Relaxed structures: P21/c Co2Al9(101) on P21/m TaSe3(10-1)

2 cells of Co2Al9(101) on 3 of TaSe3(10-1), with [10-1] along [010]; the film is strained by −1.8% and −3.0% in the plane and +1.9% along its normal. The learned potential PET-MAD placed the film on the substrate, for up to three pairs of terminations. DFT then relaxed up to 6 Å on each side of the interface, with the rest of the substrate held and the rest of the film rigid, and the same atoms of each slab alone.

The strained slab of P21/c Co2Al9(101) alone (90 Al and 20 Co atoms), relaxed in r2SCAN+rVV10:
110
Lattice="10.548 0 0 0 12.207 0 0 0 25.6" pbc="T T F"
Co 8.061 3.045 6.951
Al 5.615 3.708 6.989
Co 8.061 9.15 6.95
Al 5.615 9.812 6.989
Al 7.626 5.298 7.236
Al 7.626 11.403 7.236
Al 1.78 2.749 7.416
Al 1.779 8.852 7.416
Al 10.032 4.175 7.515
Al 10.032 10.28 7.516
Al 4.013 1.402 7.645
Al 4.012 7.506 7.646
Al 9.302 1.236 7.862
Al 9.302 7.341 7.86
Al 1.228 0.302 8.049
Al 6.615 1.572 8.004
Al 1.227 6.405 8.049
Al 6.615 7.675 8.001
Al 3.416 4.856 8.298
Co 5.498 5.716 8.302
Al 3.416 10.959 8.297
Co 5.498 11.82 8.302
Co 1.312 4.351 9.129
Co 1.312 10.454 9.129
Al 8.192 3.273 9.295
Al 8.191 9.376 9.295
Al 0.284 2.287 9.756
Al 5.453 3.837 9.773
Al 0.284 8.391 9.756
Al 5.452 9.94 9.773
Al 2.921 2.708 10.013
Al 7.311 5.761 9.961
Al 2.921 8.812 10.013
Al 7.311 11.864 9.961
Al 9.91 5.343 10.133
Al 9.91 11.446 10.133
Al 4.629 0.599 10.302
Al 4.629 6.702 10.302
Al 2 0.091 10.62
Al 2 6.195 10.62
Co 8.91 1.328 10.669
Co 8.91 7.431 10.669
Al 6.77 2.008 11.155
Al 6.77 8.111 11.155
Co 4.652 2.701 11.695
Al 1.117 3.914 11.694
Co 4.652 8.804 11.695
Al 1.117 10.018 11.694
Al 8.942 3.355 11.994
Al 8.942 9.459 11.993
Al 3.701 4.816 12.071
Al 3.701 10.919 12.072
Al 0.148 1.313 12.349
Al 0.148 7.416 12.349
Al 6.275 4.36 12.428
Al 6.275 10.464 12.428
Al 8.031 0.263 12.712
Al 2.742 1.786 12.74
Al 8.031 6.367 12.712
Al 2.742 7.889 12.74
Al 5.304 0.844 13.042
Al 5.304 6.947 13.042
Co 1.777 5.762 13.07
Co 1.777 11.866 13.07
Al 10.204 5.045 13.568
Al 10.204 11.148 13.568
Co 8.059 4.369 14.063
Co 8.059 10.472 14.063
Al 4.481 3.172 14.152
Al 4.481 9.276 14.152
Al 7.08 2.242 14.459
Al 1.814 3.703 14.477
Al 7.08 8.346 14.459
Al 1.814 9.807 14.477
Al 3.526 5.764 14.734
Al 3.526 11.868 14.734
Al 9.681 2.699 14.791
Al 9.681 8.802 14.791
Al 0.969 0.744 15.006
Al 0.969 6.848 15.006
Al 6.147 5.333 15.072
Al 6.147 11.437 15.072
Al 8.801 0.164 15.452
Al 8.801 6.267 15.452
Co 5.156 1.328 15.587
Co 5.156 7.432 15.587
Al 3.069 1.923 16.296
Al 3.069 8.027 16.296
Co 0.941 2.632 16.46
Co 0.941 8.736 16.46
Al 7.875 3.99 16.558
Al 7.875 10.093 16.558
Al 5.237 3.414 16.862
Al 10.414 4.598 16.913
Al 5.237 9.517 16.862
Al 10.414 10.701 16.913
Al 6.986 1.278 17.131
Al 2.457 4.418 17.114
Al 6.986 7.381 17.131
Al 2.457 10.521 17.114
Al 4.534 5.992 17.391
Al 4.534 12.096 17.391
Al 9.468 2.033 17.533
Al 9.468 8.137 17.533
Al 1.068 0.61 17.758
Co 8.738 5.924 17.823
Al 1.068 6.713 17.758
Co 8.738 12.027 17.823
Al 6.705 5.093 18.634
Al 6.705 11.197 18.634
